Relaxed point defects in In7Ir8K15O30 (C2/m)

Each is one defect in a periodic cell, named by the atoms that it adds and removes. Nearby atoms may have rearranged, and its site needn't be the most stable one. Unless it was free, the lattice is the bulk crystal's, which may come from another functional.

One interstitial Ir atom (In7Ir9K15O30, charge +1), loosely relaxed in r2SCAN:
61
Lattice="7.6028 0 -5.8205 0.9468 8.2119 5.8196 0.9468 -8.2119 5.8196" pbc="T T T"
In 7.575 0.033 -5.743
K 6.446 -1.629 -3.064
K 6.576 1.793 -2.979
K 3.804 0.069 -2.85
O 7.488 -3.476 -1.198
O 7.406 0.154 -1.24
O 4.607 -1.576 -0.99
O 4.643 1.667 -0.959
O 7.655 3.36 -1.015
O 1.994 0.086 -0.797
In 8.158 -1.625 -0.569
Ir 5.603 0.035 -0.067
Ir 8.477 -4.951 0.016
In 5.586 -3.317 -0.02
In 8.519 1.641 0.006
In 5.71 3.287 0.018
Ir 2.837 -1.628 0.143
Ir 2.836 1.708 0.107
Ir 8.558 4.924 0.083
O 6.606 -4.988 0.934
O 6.527 -1.57 0.875
O 3.816 0.039 0.957
O 6.597 1.521 1.018
O 6.663 4.985 0.97
O 3.767 -3.259 1.138
O 0.949 -1.693 1.103
O 0.932 1.764 1.051
O 3.798 3.305 1.1
K 4.858 -1.539 2.816
K 1.943 0.08 2.782
K 4.73 -4.962 2.926
K 1.897 -3.308 2.908
K 4.736 1.537 2.921
K 7.503 3.181 2.874
K 4.727 4.954 2.915
K 7.529 -3.208 2.994
K 7.582 -0.083 2.958
K 1.994 3.277 3.034
O 3.046 -1.487 4.516
O 5.756 -3.219 4.747
O 2.866 1.478 4.841
O 8.455 1.67 4.801
O 5.624 3.195 4.762
O 2.792 -4.93 4.941
O 8.584 -1.698 4.883
O 5.642 -0.019 4.894
O 2.858 4.93 5.036
In 3.896 -3.239 5.737
Ir 6.684 -1.624 5.805
Ir 6.593 1.62 5.808
Ir 3.801 -0.071 5.886
In 3.767 3.213 5.913
O 4.922 -1.557 6.834
O 7.484 0.03 6.811
O 4.753 1.527 6.869
O 1.826 3.282 6.934
Ir 2.152 -1.837 7.027
O 1.673 -3.666 7.117
O 2.099 0.157 7.053
K 2.879 1.713 8.919
K 3.206 -1.567 9.307

K in place of one O atom (In7Ir8K16O29, charge +3), loosely relaxed in r2SCAN:
60
Lattice="7.6028 0 -5.8205 0.9468 8.2119 5.8196 0.9468 -8.2119 5.8196" pbc="T T T"
K 6.616 -1.642 -3.007
K 6.613 1.648 -3.01
K 3.854 0.002 -2.88
O 7.573 -3.457 -1.185
O 7.568 3.469 -1.191
O 4.767 -1.586 -0.97
O 2.013 0.004 -0.99
O 7.618 0.002 -1.021
O 4.764 1.591 -0.969
In 8.458 -1.854 -0.274
In 8.45 1.866 -0.288
In 5.674 -3.313 -0.027
Ir 2.893 -1.644 0.003
In 0.031 0.003 -0.013
Ir 5.764 0.004 -0.013
Ir 2.895 1.65 0.006
In 5.674 3.32 -0.023
O 6.695 -4.984 0.918
O 3.863 0.002 0.878
O 6.698 4.989 0.923
O 1.006 -1.712 0.962
O 6.735 -1.534 1.014
O 6.736 1.537 1.015
O 1.007 1.717 0.966
O 3.803 -3.247 1.066
O 3.805 3.25 1.071
K 1.947 0.002 2.733
K 1.886 -3.299 2.817
K 7.563 -3.226 2.849
K 4.649 -1.616 2.848
K 1.89 3.305 2.817
K 4.84 -4.953 2.922
K 4.655 1.616 2.853
K 7.564 3.234 2.853
K 4.836 4.96 2.921
K 7.021 -0.011 3.221
O 5.71 -3.161 4.758
O 8.509 -1.666 4.798
O 2.837 -1.504 4.783
O 2.833 1.504 4.79
O 8.509 1.67 4.797
O 5.708 3.166 4.758
O 2.869 -4.924 4.903
O 2.867 4.932 4.895
O 5.687 0.002 5.112
Ir 0.957 -4.952 5.788
In 3.822 -3.255 5.84
Ir 3.844 0 5.777
In 3.819 3.26 5.838
Ir 0.957 4.959 5.784
Ir 6.661 -1.628 5.859
Ir 6.661 1.632 5.856
O 1.838 -3.276 6.824
O 4.786 -1.58 6.838
O 7.563 0.002 6.833
O 4.784 1.584 6.837
O 1.835 3.277 6.82
K 1.558 0.035 7.61
K 3.077 -1.85 8.935
K 3.096 1.866 8.944

K in place of one O atom (In7Ir8K16O29, charge +2, atomic moments summing to 1 μB), loosely relaxed in r2SCAN:
60
Lattice="7.6028 0 -5.8205 0.9468 8.2119 5.8196 0.9468 -8.2119 5.8196" pbc="T T T"
K 6.487 -1.726 -2.952
K 6.49 1.717 -2.951
O 2.019 0.001 -1.084
O 7.665 -3.309 -1.04
O 4.68 -1.527 -1.04
O 7.395 0.001 -0.984
O 4.673 1.521 -1.035
O 7.659 3.304 -1.041
Ir 2.903 -1.532 -0.076
Ir 2.899 1.529 -0.075
In 5.74 -3.233 0.039
Ir 5.546 -0.003 -0.021
In 5.741 3.229 0.042
O 1.001 -1.675 0.921
O 1.013 1.675 0.916
O 6.717 -4.975 0.977
O 3.783 -3.138 1.041
O 6.606 -1.53 1.035
O 6.605 1.528 1.037
O 3.775 3.13 1.039
O 6.708 4.97 0.978
K 3.655 0.005 2.539
K 4.696 -5.035 2.875
K 7.744 -3.343 2.917
K 1.907 -3.234 2.866
K 1.14 -0.009 2.87
K 1.905 3.236 2.872
K 7.747 3.34 2.92
K 4.691 5.032 2.882
K 5.127 -2.033 3.023
K 7.593 -0.001 2.954
K 5.138 2.033 3.029
O 2.911 -1.541 4.676
O 2.907 1.541 4.677
O 2.815 -4.984 4.812
O 8.521 -1.73 4.812
O 5.726 -0.002 4.841
O 8.528 1.721 4.814
O 2.817 4.983 4.818
O 5.799 -3.342 4.857
O 5.795 3.34 4.861
Ir 0.979 -4.925 5.8
In 3.805 -3.315 5.804
Ir 6.669 -1.661 5.806
In 0.968 -1.625 5.812
Ir 3.843 -0.001 5.772
In 0.969 1.624 5.81
Ir 6.669 1.656 5.81
In 3.806 3.314 5.806
Ir 0.975 4.922 5.8
O 4.794 1.592 6.75
O 1.896 -3.334 6.841
O 4.799 -1.594 6.751
O 2.01 -0.002 6.824
O 7.528 -0.006 6.761
O 1.895 3.332 6.842
K 5.675 -0.002 8.608
K 2.874 -1.65 8.723
K 2.871 1.648 8.72
In 1.889 -0.004 11.565

K in place of one O atom (In7Ir8K16O29, charge -4, atomic moments summing to 0.9 μB), loosely relaxed in r2SCAN:
60
Lattice="7.6028 0 -5.8205 0.9468 8.2119 5.8196 0.9468 -8.2119 5.8196" pbc="T T T"
K 3.825 -0.006 -2.921
K 6.349 -1.673 -2.751
K 6.333 1.668 -2.725
O 8.272 -0.033 -1.612
O 7.531 -3.16 -1.096
O 7.551 3.151 -1.082
O 2.396 0.034 -0.903
O 4.9 -1.486 -0.727
O 4.889 1.5 -0.706
Ir 8.503 -4.815 -0.194
Ir 3.006 -1.616 0.11
Ir 3.004 1.664 0.123
In 5.739 -3.269 0.157
In 5.747 3.27 0.171
Ir 5.881 0.005 0.308
O 6.711 -5.03 1.039
O 6.729 5.026 1.027
O 3.831 -3.344 1.234
O 6.81 -1.717 1.245
O 6.798 1.716 1.273
O 3.856 3.362 1.276
K 0.48 0.017 1.882
K 1.71 -2.901 2.712
K 1.733 2.914 2.739
K 7.719 -3.456 2.881
K 2.928 -0.011 2.906
K 7.719 3.443 2.886
K 4.997 -1.78 3.021
K 7.534 -0.009 2.976
K 4.987 1.767 3.032
K 4.663 -5.035 3.064
K 4.683 5.042 3.079
O 2.525 -4.486 4.403
O 2.564 4.494 4.432
O 8.398 -1.862 4.698
O 8.394 1.846 4.708
O 5.794 -3.342 4.816
O 5.788 3.325 4.824
O 3.051 -1.589 4.865
O 5.709 -0.007 4.921
O 3.033 1.563 4.868
Ir 0.917 4.813 5.629
In 0.965 -1.544 5.729
In 0.939 1.503 5.734
In 3.785 -3.428 5.779
Ir 6.671 -1.664 5.833
Ir 6.668 1.652 5.84
In 3.782 3.386 5.789
Ir 3.881 -0.012 5.922
O 1.935 -6.367 6.374
O 1.938 6.399 6.356
O 1.859 -3.348 6.783
O 7.573 -0.007 6.757
O 1.855 3.333 6.788
O 4.842 -1.628 6.884
O 2.014 -0.013 6.91
O 4.834 1.614 6.887
K 2.901 -1.852 8.614
K 2.895 1.832 8.618
In 2.077 -0.008 10.856

In in place of one O atom (In8Ir8K15O29, charge -4, atomic moments summing to 0.9 μB), loosely relaxed in r2SCAN:
60
Lattice="7.6028 0 -5.8205 0.9468 8.2119 5.8196 0.9468 -8.2119 5.8196" pbc="T T T"
K 6.561 -1.657 -3.087
K 6.337 1.803 -3.035
K 3.793 -0.009 -2.875
O 7.808 0.289 -2.074
O 4.594 -1.843 -1.224
O 1.91 0.007 -1.064
O 4.558 1.827 -1.134
O 7.665 -3.273 -0.977
O 7.569 3.264 -1.007
Ir 6.865 -0.285 -0.484
Ir 2.795 -1.708 -0.079
Ir 8.475 4.874 -0.057
Ir 8.487 -4.908 -0.04
In 5.687 -3.167 0.008
Ir 2.746 1.713 -0.039
In 8.458 1.599 0.126
In 5.679 3.181 0.083
In 4.577 0.057 0.54
O 6.602 -4.953 0.928
O 0.915 -1.715 0.863
O 0.879 1.678 0.885
O 6.615 5.021 0.953
O 3.706 -3.257 1.067
O 3.672 3.241 1.101
O 6.693 -1.836 1.339
O 6.673 2.043 1.499
K 2.244 -0.051 2.653
K 1.768 -3.013 2.825
K 4.605 -4.87 2.875
K 7.488 0.053 2.914
K 1.699 2.89 2.897
K 4.637 4.828 2.862
K 7.654 -3.429 2.989
K 7.687 3.554 3.029
K 4.799 -1.716 3.072
K 4.726 1.73 3.117
O 2.574 -4.617 4.574
O 2.557 4.57 4.564
O 5.733 -3.282 4.802
O 8.457 -1.72 4.759
O 8.441 1.741 4.773
O 5.703 3.272 4.814
O 2.942 -1.565 4.851
O 5.662 0.012 4.88
O 2.851 1.509 4.907
In 3.793 -3.362 5.804
Ir 6.617 -1.645 5.79
In 9.459 -0.005 5.773
Ir 6.602 1.665 5.799
In 3.721 3.312 5.806
Ir 3.833 -0.007 5.913
In 1.12 -1.739 5.998
O 4.805 -1.626 6.845
O 7.485 0.008 6.752
O 4.778 1.614 6.852
O 1.828 3.363 6.903
O 1.907 -3.444 6.961
O 2.106 -0.043 7.07
K 2.915 -1.748 8.848
K 2.844 1.723 8.804

In in place of one O atom (In8Ir8K15O29, charge +2, atomic moments summing to 0.9 μB), loosely relaxed in r2SCAN:
60
Lattice="7.6028 0 -5.8205 0.9468 8.2119 5.8196 0.9468 -8.2119 5.8196" pbc="T T T"
K 6.601 -1.686 -3.04
K 6.585 1.687 -3.04
O 4.714 -1.582 -1.167
O 1.967 0.001 -1.199
O 4.711 1.583 -1.158
O 7.663 -3.314 -1.063
O 7.66 3.309 -1.062
O 7.357 0 -0.992
Ir 2.878 -1.598 -0.205
Ir 2.884 1.587 -0.181
Ir 5.561 0.002 -0.112
In 5.729 -3.243 -0.009
In 8.542 -1.655 0.019
In 8.54 1.655 0.026
In 5.729 3.243 -0.001
O 6.728 -4.962 0.94
O 1.029 -1.663 0.868
O 1.028 1.661 0.879
O 6.73 4.963 0.945
O 3.773 -3.133 0.977
O 6.543 -1.525 1.004
O 6.541 1.524 1.009
O 3.772 3.13 0.986
In 3.675 -0.03 1.641
K 4.74 -4.971 2.814
K 1.918 -3.206 2.848
K 1.918 3.215 2.85
K 4.745 4.97 2.81
K 7.673 -3.324 2.91
K 7.668 3.317 2.913
K 7.546 0.002 2.957
K 1.401 0.028 3.109
K 4.997 1.862 3.146
K 5.028 -1.87 3.155
O 2.868 -1.568 4.736
O 2.863 1.572 4.743
O 2.819 -5.001 4.796
O 5.776 -3.328 4.845
O 8.516 -1.718 4.783
O 8.52 1.713 4.786
O 5.773 3.323 4.834
O 2.814 4.99 4.789
O 5.719 -0.001 4.897
Ir 0.971 -4.939 5.768
In 3.795 -3.302 5.814
Ir 6.668 -1.656 5.807
Ir 3.812 0 5.782
Ir 6.668 1.655 5.804
In 3.796 3.299 5.814
Ir 0.969 4.935 5.766
O 7.553 -0.001 6.744
O 1.874 -3.366 6.846
O 4.785 -1.601 6.755
O 1.957 -0.001 6.819
O 4.786 1.602 6.755
O 1.872 3.367 6.85
K 5.692 0 8.564
K 2.855 -1.658 8.677
K 2.856 1.661 8.68
In 1.893 -0.002 11.542

In in place of one Ir atom (In8Ir7K15O30, charge -2), loosely relaxed in r2SCAN:
60
Lattice="7.6028 0 -5.8205 0.9468 8.2119 5.8196 0.9468 -8.2119 5.8196" pbc="T T T"
In 7.604 -0.004 -5.806
K 6.619 -1.686 -2.997
K 6.617 1.671 -2.995
O 7.62 -0.01 -1.211
O 7.657 -3.336 -1.055
O 4.652 -1.682 -1.104
O 4.648 1.674 -1.103
O 7.648 3.325 -1.058
O 1.952 -0.007 -1.018
Ir 8.549 -4.925 0.002
In 5.704 -3.261 -0.007
Ir 2.838 -1.652 -0.022
In 5.71 -0.004 -0.045
Ir 2.836 1.637 -0.018
In 8.545 1.619 0.009
In 5.7 3.254 -0.016
Ir 8.549 4.92 0.001
O 3.708 -0.006 0.945
O 6.675 -4.987 0.967
O 0.978 -1.694 1.007
O 0.977 1.705 1
O 6.672 4.974 0.965
O 3.763 -3.214 1.071
O 3.761 3.208 1.072
O 6.66 -1.647 1.172
O 6.65 1.64 1.174
K 1.955 0.003 2.842
K 4.733 -4.923 2.867
K 7.632 -3.319 2.932
K 1.895 -3.246 2.913
K 4.735 -1.552 2.937
K 4.734 1.546 2.939
K 1.895 3.237 2.92
K 7.63 3.311 2.93
K 4.737 4.915 2.874
K 7.586 -0.006 3.034
O 5.717 -3.223 4.742
O 5.727 3.214 4.747
O 2.808 -4.972 4.827
O 8.519 -1.715 4.823
O 2.903 -1.573 4.778
O 2.9 1.563 4.782
O 8.52 1.701 4.823
O 2.805 4.969 4.823
O 5.695 -0.004 4.906
In 3.801 -3.287 5.823
In 0.949 -1.627 5.834
Ir 6.644 -1.645 5.816
Ir 3.817 -0.003 5.85
Ir 6.647 1.637 5.816
In 3.799 3.281 5.817
O 4.792 -1.594 6.83
O 7.52 0 6.817
O 4.798 1.586 6.829
O 1.886 -3.36 6.893
O 1.994 -0.003 6.929
O 1.881 3.349 6.891
K 5.666 -0.006 8.703
K 2.88 -1.668 8.772
K 2.882 1.663 8.769

In in place of one Ir atom (In8Ir7K15O30, charge -1, atomic moments summing to 0.9 μB), loosely relaxed in r2SCAN:
60
Lattice="7.6028 0 -5.8205 0.9468 8.2119 5.8196 0.9468 -8.2119 5.8196" pbc="T T T"
K 6.624 -1.683 -3.002
K 6.622 1.671 -3.002
O 7.602 -0.008 -1.181
O 4.67 -1.674 -1.086
O 4.667 1.664 -1.085
O 7.643 3.317 -1.051
O 7.649 -3.328 -1.048
O 1.957 -0.005 -1.012
In 5.702 -3.269 -0.003
Ir 2.842 -1.646 -0.018
In 0.003 -0.004 0.01
In 5.703 -0.004 -0.036
Ir 2.84 1.638 -0.017
In 5.7 3.261 -0.009
O 3.724 -0.004 0.944
O 6.676 -4.982 0.962
O 0.982 -1.699 0.993
O 0.981 1.702 0.992
O 6.673 4.972 0.962
O 3.769 -3.217 1.065
O 3.768 3.209 1.066
O 6.66 -1.633 1.151
O 6.654 1.624 1.152
K 1.947 0 2.841
K 4.737 -4.936 2.875
K 1.891 -3.253 2.908
K 7.629 -3.312 2.934
K 4.736 -1.56 2.942
K 4.736 1.554 2.944
K 1.893 3.246 2.912
K 7.628 3.302 2.932
K 4.739 4.927 2.878
K 7.583 -0.005 3.039
O 2.814 -4.973 4.829
O 5.72 -3.227 4.75
O 8.517 -1.713 4.832
O 2.89 -1.572 4.781
O 2.889 1.563 4.783
O 8.519 1.703 4.832
O 5.724 3.219 4.753
O 2.813 4.968 4.829
O 5.692 -0.004 4.907
Ir 0.951 -4.925 5.821
In 3.799 -3.287 5.819
In 0.952 -1.634 5.832
Ir 6.64 -1.643 5.817
Ir 3.816 -0.004 5.844
In 0.948 1.626 5.828
Ir 6.642 1.635 5.818
In 3.798 3.28 5.817
Ir 0.949 4.917 5.82
O 4.787 -1.597 6.822
O 7.523 -0.002 6.812
O 4.79 1.589 6.821
O 1.88 -3.352 6.885
O 1.977 -0.004 6.909
O 1.878 3.342 6.885
K 5.668 -0.005 8.699
K 2.88 -1.663 8.773
K 2.88 1.656 8.77
